Relaxed surfaces of LiTlBa2Mg4W2P4O24 (C2)

Miller indices refer to the conventional cell with roughly a = 5.0 Å, b = 8.5 Å, c = 22.4 Å, beta = 90.5°. A slab's termination, or an adsorbate's site, needn't be the most stable one. Unless it was free, the lattice is the bulk crystal's, which may come from another functional.

A (001) slab (4 Ba, 2 Li, 8 Mg, 48 O, 8 P, 2 Tl and 4 W atoms), relaxed in r2SCAN:
76
Lattice="4.981 0 0 0 8.536 0 0 0 38.1638" pbc="T T F"
O 2.509 1.401 7.886
O 0.018 5.666 7.886
W 2.504 1.398 9.584
W 0.014 5.665 9.584
O 1.636 2.843 10.246
O 4.154 4.203 10.245
O 4.126 7.111 10.245
O 1.663 8.471 10.243
O 4.188 1.413 10.257
O 1.698 5.681 10.257
Mg 2.502 4.24 11.41
Mg 0.011 8.508 11.409
Mg 0.01 2.822 11.503
Mg 2.5 7.091 11.501
O 3.275 0.147 12.61
O 1.028 1.353 12.602
O 3.2 2.69 12.609
O 0.785 4.415 12.611
O 3.519 5.621 12.602
O 0.71 6.958 12.608
P 2.497 1.396 13.131
P 0.007 5.665 13.13
O 2.49 1.399 14.644
O 0 5.669 14.644
Ba 2.493 4.242 15.227
Ba 0.002 8.509 15.228
O 0.001 2.821 15.771
O 2.491 7.089 15.771
P 4.98 2.825 17.282
P 2.49 7.093 17.282
O 4.344 1.502 17.802
O 1.465 2.944 17.798
O 4.143 4.035 17.796
O 1.853 5.77 17.802
O 3.956 7.211 17.798
O 1.653 8.303 17.796
Tl 2.491 1.408 19.082
Li 2.49 4.264 19.083
Tl 0 5.676 19.082
Li 0.001 8.532 19.081
O 0.637 1.502 20.361
O 3.516 2.943 20.365
O 0.838 4.035 20.368
O 3.127 5.77 20.362
O 1.025 7.212 20.365
O 3.328 8.303 20.368
P 0.001 2.825 20.882
P 2.491 7.093 20.882
O 4.98 2.821 22.393
O 2.489 7.089 22.393
Ba 2.488 4.241 22.936
Ba 4.979 8.51 22.937
O 2.491 1.401 23.52
O 0.001 5.667 23.52
P 2.484 1.397 25.033
P 4.975 5.665 25.033
O 1.705 0.147 25.553
O 3.953 1.353 25.562
O 1.781 2.69 25.556
O 4.196 4.415 25.554
O 1.463 5.621 25.562
O 4.271 6.958 25.554
Mg 4.971 2.823 26.662
Mg 2.481 7.09 26.661
Mg 2.48 4.24 26.755
Mg 4.97 8.508 26.754
O 0.793 1.413 27.907
O 3.345 2.843 27.919
O 0.828 4.203 27.92
O 3.284 5.681 27.907
O 0.855 7.111 27.918
O 3.318 8.471 27.919
W 2.477 1.397 28.58
W 4.967 5.666 28.58
O 2.473 1.398 30.278
O 4.963 5.669 30.278

A (001) slab (8 Ba, 4 Li, 16 Mg, 96 O, 16 P, 4 Tl and 8 W atoms), relaxed in r2SCAN with the first 80 atoms held:
152
Lattice="4.981 0 0 0 8.536 0 0 0 60.5275" pbc="T T F"
Li 0 0 19.082
Tl 2.491 1.412 19.082
Li 2.491 4.268 19.082
Tl 0 5.68 19.082
O 0.636 1.508 20.362
O 3.515 2.951 20.361
O 0.837 4.042 20.372
O 3.126 5.776 20.362
O 1.025 7.219 20.361
O 3.327 8.31 20.372
P 4.98 2.831 20.882
P 2.489 7.099 20.882
O 4.974 2.824 22.393
O 2.484 7.092 22.393
Ba 2.489 4.251 22.938
Ba 4.98 8.519 22.938
O 2.482 1.397 23.53
O 4.973 5.665 23.53
P 2.501 1.393 25.044
P 0.011 5.661 25.044
O 3.985 1.348 25.534
O 1.495 5.616 25.534
O 1.716 0.147 25.57
O 1.792 2.682 25.571
O 4.207 4.415 25.57
O 4.283 6.95 25.571
Mg 0.01 2.829 26.651
Mg 2.501 7.097 26.651
Mg 2.503 4.221 26.757
Mg 0.012 8.489 26.757
O 3.319 0.038 27.853
O 3.353 2.725 27.854
O 0.828 4.306 27.853
O 0.862 6.993 27.854
O 0.847 1.406 27.96
O 3.337 5.674 27.96
W 2.46 1.392 28.724
W 4.95 5.66 28.724
O 2.414 0.221 30.264
O 2.414 2.565 30.264
O 4.904 4.489 30.264
O 4.904 6.833 30.264
W 2.368 1.392 31.804
W 4.858 5.66 31.804
O 3.98 1.406 32.568
O 1.49 5.674 32.568
O 1.509 0.038 32.674
O 1.475 2.725 32.674
O 3.999 4.306 32.674
O 3.965 6.993 32.674
Mg 2.325 4.221 33.771
Mg 4.815 8.489 33.771
Mg 4.817 2.829 33.876
Mg 2.327 7.097 33.876
O 3.111 0.147 34.958
O 0.842 1.348 34.994
O 3.035 2.682 34.956
O 0.621 4.415 34.958
O 3.333 5.616 34.994
O 0.545 6.95 34.956
P 2.326 1.393 35.484
P 4.817 5.661 35.484
O 2.345 1.397 36.998
O 4.836 5.665 36.998
Ba 2.338 4.251 37.59
Ba 4.829 8.519 37.59
O 4.834 2.824 38.135
O 2.344 7.092 38.135
P 4.829 2.831 39.645
P 2.338 7.099 39.645
O 4.192 1.508 40.165
O 1.312 2.951 40.166
O 3.991 4.042 40.156
O 1.701 5.776 40.165
O 3.803 7.219 40.166
O 1.5 8.31 40.156
Li 4.827 0 41.446
Tl 2.337 1.412 41.446
Li 2.337 4.268 41.446
Tl 4.827 5.68 41.446
O 2.505 1.398 7.884
O 0.014 5.665 7.884
W 2.501 1.398 9.582
W 0.01 5.666 9.582
O 1.632 2.844 10.244
O 4.15 4.203 10.244
O 4.122 7.112 10.244
O 1.66 8.472 10.244
O 4.185 1.414 10.253
O 1.695 5.682 10.253
Mg 2.498 4.241 11.407
Mg 0.007 8.509 11.407
Mg 0.007 2.823 11.501
Mg 2.497 7.091 11.5
O 3.272 0.148 12.607
O 1.024 1.355 12.602
O 3.197 2.69 12.606
O 0.782 4.416 12.608
O 3.515 5.622 12.602
O 0.707 6.958 12.605
P 2.494 1.398 13.128
P 0.004 5.666 13.128
O 2.49 1.401 14.642
O 4.98 5.669 14.642
Ba 2.493 4.248 15.227
Ba 0.002 8.516 15.228
O 0.003 2.823 15.771
O 2.494 7.091 15.771
P 0 2.829 17.282
P 2.49 7.097 17.282
O 4.345 1.505 17.803
O 1.465 2.948 17.8
O 4.143 4.039 17.794
O 1.855 5.773 17.803
O 3.956 7.216 17.8
O 1.653 8.307 17.794
O 0.482 1.505 42.725
O 3.362 2.948 42.728
O 0.684 4.039 42.734
O 2.973 5.773 42.725
O 0.871 7.216 42.728
O 3.175 8.307 42.733
P 4.828 2.829 43.246
P 2.337 7.097 43.246
O 4.824 2.823 44.757
O 2.334 7.091 44.757
Ba 2.335 4.248 45.299
Ba 4.825 8.516 45.3
O 2.338 1.401 45.886
O 4.828 5.669 45.886
P 2.333 1.398 47.399
P 4.824 5.666 47.399
O 1.555 0.148 47.92
O 3.803 1.354 47.926
O 1.63 2.69 47.922
O 4.046 4.416 47.92
O 1.313 5.623 47.926
O 4.121 6.958 47.922
Mg 4.821 2.823 49.027
Mg 2.33 7.091 49.027
Mg 2.33 4.241 49.12
Mg 4.82 8.509 49.12
O 0.642 1.414 50.274
O 3.195 2.844 50.284
O 0.677 4.203 50.284
O 3.132 5.682 50.274
O 0.705 7.112 50.284
O 3.168 8.471 50.284
W 2.327 1.398 50.945
W 4.817 5.666 50.945
O 2.323 1.397 52.643
O 4.813 5.666 52.643
